Relaxed structures from a DFT study of SiHCl3 adsorbed on W(110)

They can include metastable forms and reference structures, such as a clean host or a free molecule. Learned potentials proposed many of the starting structures, and made any amorphous part.

A slab (Cl3HSiW64), relaxed in rev-vdW-DF2 with the first 32 atoms held:
69
Lattice="10.9878 0 0 -3.6626 10.3594 0 0 0 25" pbc="T T F"
W 0 0 6
W 2.747 0 6
W 5.494 0 6
W 8.241 0 6
W -0.916 2.59 6
W 1.831 2.59 6
W 4.578 2.59 6
W 7.325 2.59 6
W -1.831 5.18 6
W 0.916 5.18 6
W 3.663 5.18 6
W 6.41 5.18 6
W -2.747 7.769 6
W 0 7.769 6
W 2.747 7.769 6
W 5.494 7.769 6
W 0.916 1.295 8.243
W 3.663 1.295 8.243
W 6.41 1.295 8.243
W 9.156 1.295 8.243
W 0 3.885 8.243
W 2.747 3.885 8.243
W 5.494 3.885 8.243
W 8.241 3.885 8.243
W -0.916 6.475 8.243
W 1.831 6.475 8.243
W 4.578 6.475 8.243
W 7.325 6.475 8.243
W -1.831 9.064 8.243
W 0.916 9.064 8.243
W 3.663 9.064 8.243
W 6.41 9.064 8.243
W 2.746 -0.001 10.481
W 8.235 0.004 10.5
W 10.983 0.003 10.487
W 1.832 2.591 10.486
W 4.58 2.588 10.483
W 7.329 2.584 10.495
W 10.071 2.588 10.491
W 0.915 5.18 10.494
W 3.662 5.179 10.486
W 6.41 5.181 10.481
W 9.155 5.179 10.491
W -2.745 7.768 10.485
W 0 7.771 10.491
W 2.749 7.771 10.491
W 5.49 7.773 10.487
W 1.838 10.358 10.495
W 0.93 1.302 12.643
W 3.648 1.29 12.641
W 5.493 3.9 12.641
W 8.245 3.907 12.644
W 4.576 6.459 12.643
W 0.896 9.054 12.644
W 6.429 9.051 12.628
W 6.396 1.305 12.68
W 9.166 1.303 12.701
W 0.008 3.894 12.658
W 2.75 3.883 12.661
W -0.918 6.476 12.666
W 1.825 6.465 12.658
W 7.324 6.476 12.659
W -1.833 9.066 12.659
W 3.659 9.053 12.7
Cl 9.396 1.255 15.493
Cl 3.778 8.851 15.493
Cl 6.062 1.54 15.572
Si 7.654 0.414 16.216
H 7.712 0.37 17.692

A slab (Cl3HSiW64), relaxed in rev-vdW-DF2 with the first 32 atoms held:
69
Lattice="10.9878 0 0 -3.6626 10.3594 0 0 0 25" pbc="T T F"
W 0 0 6
W 2.747 0 6
W 5.494 0 6
W 8.241 0 6
W -0.916 2.59 6
W 1.831 2.59 6
W 4.578 2.59 6
W 7.325 2.59 6
W -1.831 5.18 6
W 0.916 5.18 6
W 3.663 5.18 6
W 6.41 5.18 6
W -2.747 7.769 6
W 0 7.769 6
W 2.747 7.769 6
W 5.494 7.769 6
W 0.916 1.295 8.243
W 3.663 1.295 8.243
W 6.41 1.295 8.243
W 9.156 1.295 8.243
W 0 3.885 8.243
W 2.747 3.885 8.243
W 5.494 3.885 8.243
W 8.241 3.885 8.243
W -0.916 6.475 8.243
W 1.831 6.475 8.243
W 4.578 6.475 8.243
W 7.325 6.475 8.243
W -1.831 9.064 8.243
W 0.916 9.064 8.243
W 3.663 9.064 8.243
W 6.41 9.064 8.243
W 2.744 -0.001 10.494
W 8.229 0.004 10.506
W 10.977 0.003 10.49
W 1.829 2.591 10.484
W 4.586 2.58 10.496
W 7.311 2.599 10.477
W 10.063 2.593 10.494
W -1.816 5.194 10.467
W 0.925 5.179 10.485
W 3.679 5.171 10.489
W 6.418 5.173 10.495
W -0.015 7.763 10.482
W 2.745 7.77 10.495
W 5.489 7.771 10.485
W 8.233 7.777 10.492
W 1.823 10.337 10.482
W 3.593 1.326 12.646
W -0.907 6.486 12.633
W 1.837 6.458 12.638
W 4.572 6.485 12.646
W 7.321 6.511 12.635
W 0.892 1.293 12.666
W 6.382 1.295 12.727
W 9.171 1.3 12.678
W 0.018 3.881 12.656
W 2.725 3.883 12.653
W 5.457 3.888 12.748
W 8.277 3.917 12.683
W 3.733 9.021 12.685
W -1.82 9.081 12.662
W 0.888 9.081 12.673
W 6.409 9.088 12.667
H 8.197 4.08 14.524
Si 7.178 2.733 14.601
Cl 2.37 9.839 14.582
Cl 5.428 4.103 15.316
Cl 7.805 2.062 16.465

A slab (Cl3HSiW64), relaxed in rev-vdW-DF2 with the first 32 atoms held:
69
Lattice="10.9878 0 0 -3.6626 10.3594 0 0 0 25" pbc="T T F"
W 0 0 6
W 2.747 0 6
W 5.494 0 6
W 8.241 0 6
W -0.916 2.59 6
W 1.831 2.59 6
W 4.578 2.59 6
W 7.325 2.59 6
W -1.831 5.18 6
W 0.916 5.18 6
W 3.663 5.18 6
W 6.41 5.18 6
W -2.747 7.769 6
W 0 7.769 6
W 2.747 7.769 6
W 5.494 7.769 6
W 0.916 1.295 8.243
W 3.663 1.295 8.243
W 6.41 1.295 8.243
W 9.156 1.295 8.243
W 0 3.885 8.243
W 2.747 3.885 8.243
W 5.494 3.885 8.243
W 8.241 3.885 8.243
W -0.916 6.475 8.243
W 1.831 6.475 8.243
W 4.578 6.475 8.243
W 7.325 6.475 8.243
W -1.831 9.064 8.243
W 0.916 9.064 8.243
W 3.663 9.064 8.243
W 6.41 9.064 8.243
W 2.745 0.001 10.485
W -0.915 2.59 10.494
W 1.833 2.59 10.491
W 4.578 2.589 10.481
W 7.326 2.591 10.486
W -1.832 5.179 10.486
W 0.916 5.182 10.491
W 3.659 5.185 10.495
W 6.407 5.181 10.483
W -2.746 7.77 10.481
W 0.004 7.767 10.487
W 2.753 7.765 10.5
W 5.487 7.771 10.495
W -3.663 10.358 10.491
W 1.836 10.356 10.487
W 4.576 10.358 10.491
W 6.411 1.311 12.643
W 2.743 3.863 12.644
W 5.495 3.87 12.641
W -0.93 6.468 12.643
W 7.34 6.479 12.641
W 0.896 9.078 12.628
W 6.429 9.075 12.644
W 0.918 1.294 12.665
W 3.664 1.294 12.659
W 9.162 1.305 12.658
W -0.008 3.876 12.658
W 8.238 3.887 12.66
W 1.821 6.467 12.701
W 4.592 6.465 12.679
W -1.829 9.063 12.659
W 3.667 9.076 12.701
Cl 1.591 6.511 15.496
Cl 3.548 9.279 15.496
Cl 4.927 6.228 15.569
Si 3.335 7.354 16.214
H 3.286 7.389 17.691

A slab (Cl3HSiW64), relaxed in rev-vdW-DF2 with the first 32 atoms held:
69
Lattice="10.9878 0 0 -3.6626 10.3594 0 0 0 25" pbc="T T F"
W 0 0 6
W 2.747 0 6
W 5.494 0 6
W 8.241 0 6
W -0.916 2.59 6
W 1.831 2.59 6
W 4.578 2.59 6
W 7.325 2.59 6
W -1.831 5.18 6
W 0.916 5.18 6
W 3.663 5.18 6
W 6.41 5.18 6
W -2.747 7.769 6
W 0 7.769 6
W 2.747 7.769 6
W 5.494 7.769 6
W 0.916 1.295 8.243
W 3.663 1.295 8.243
W 6.41 1.295 8.243
W 9.156 1.295 8.243
W 0 3.885 8.243
W 2.747 3.885 8.243
W 5.494 3.885 8.243
W 8.241 3.885 8.243
W -0.916 6.475 8.243
W 1.831 6.475 8.243
W 4.578 6.475 8.243
W 7.325 6.475 8.243
W -1.831 9.064 8.243
W 0.916 9.064 8.243
W 3.663 9.064 8.243
W 6.41 9.064 8.243
W 2.743 0.005 10.479
W 5.492 0.006 10.489
W 8.239 0.001 10.494
W 1.821 2.598 10.493
W 4.576 2.592 10.485
W 7.319 2.59 10.488
W 10.072 2.585 10.487
W 0.903 5.188 10.504
W 3.651 5.187 10.493
W 6.403 5.182 10.479
W 9.159 5.165 10.484
W -2.735 7.761 10.494
W 0.015 7.772 10.484
W 2.752 7.771 10.487
W 5.497 7.769 10.487
W -3.661 10.357 10.487
W 0.908 1.263 12.644
W 9.143 1.284 12.649
W 2.764 3.872 12.629
W 8.225 3.872 12.633
W 4.606 6.493 12.644
W 0.923 9.084 12.633
W 3.65 1.289 12.651
W 6.399 1.303 12.662
W -0.014 3.846 12.727
W 5.494 3.898 12.65
W -0.913 6.473 12.727
W 1.862 6.5 12.726
W 7.308 6.471 12.669
W -1.833 9.082 12.669
W 3.668 9.081 12.65
W 6.391 9.077 12.658
H -2.196 7.383 13.773
Si -0.1 5.897 14.967
Cl 0.125 3.73 15.332
Cl 2.018 6.404 15.331
Cl -0.962 6.509 16.76

A slab (Cl3HSiW64), relaxed in rev-vdW-DF2 with the first 32 atoms held:
69
Lattice="10.9878 0 0 -3.6626 10.3594 0 0 0 25" pbc="T T F"
W 0 0 6
W 2.747 0 6
W 5.494 0 6
W 8.241 0 6
W -0.916 2.59 6
W 1.831 2.59 6
W 4.578 2.59 6
W 7.325 2.59 6
W -1.831 5.18 6
W 0.916 5.18 6
W 3.663 5.18 6
W 6.41 5.18 6
W -2.747 7.769 6
W 0 7.769 6
W 2.747 7.769 6
W 5.494 7.769 6
W 0.916 1.295 8.243
W 3.663 1.295 8.243
W 6.41 1.295 8.243
W 9.156 1.295 8.243
W 0 3.885 8.243
W 2.747 3.885 8.243
W 5.494 3.885 8.243
W 8.241 3.885 8.243
W -0.916 6.475 8.243
W 1.831 6.475 8.243
W 4.578 6.475 8.243
W 7.325 6.475 8.243
W -1.831 9.064 8.243
W 0.916 9.064 8.243
W 3.663 9.064 8.243
W 6.41 9.064 8.243
W 0 0.002 10.491
W 2.749 0.001 10.491
W 5.489 0.003 10.487
W 1.838 2.588 10.495
W 4.572 2.594 10.499
W 7.321 2.593 10.487
W 10.071 2.589 10.481
W -1.831 5.181 10.486
W 0.918 5.178 10.483
W 3.666 5.174 10.496
W 6.409 5.178 10.491
W -2.748 7.77 10.494
W -0.001 7.769 10.486
W 2.747 7.771 10.481
W 5.492 7.769 10.491
W 4.58 10.358 10.485
W 0.896 1.284 12.644
W 6.429 1.281 12.628
W -0.015 3.88 12.641
W 8.255 3.892 12.643
W 1.83 6.489 12.641
W 4.582 6.496 12.644
W 0.914 9.048 12.643
W 3.658 1.283 12.7
W 9.154 1.296 12.659
W 2.733 3.894 12.679
W 5.503 3.892 12.7
W -0.913 6.472 12.66
W 7.333 6.484 12.658
W -1.837 9.054 12.658
W 3.661 9.066 12.659
W 6.407 9.066 12.665
Cl 3.779 1.079 15.496
Cl 5.735 3.845 15.494
Cl 2.4 4.127 15.579
Si 3.994 3.002 16.219
H 4.049 2.967 17.697
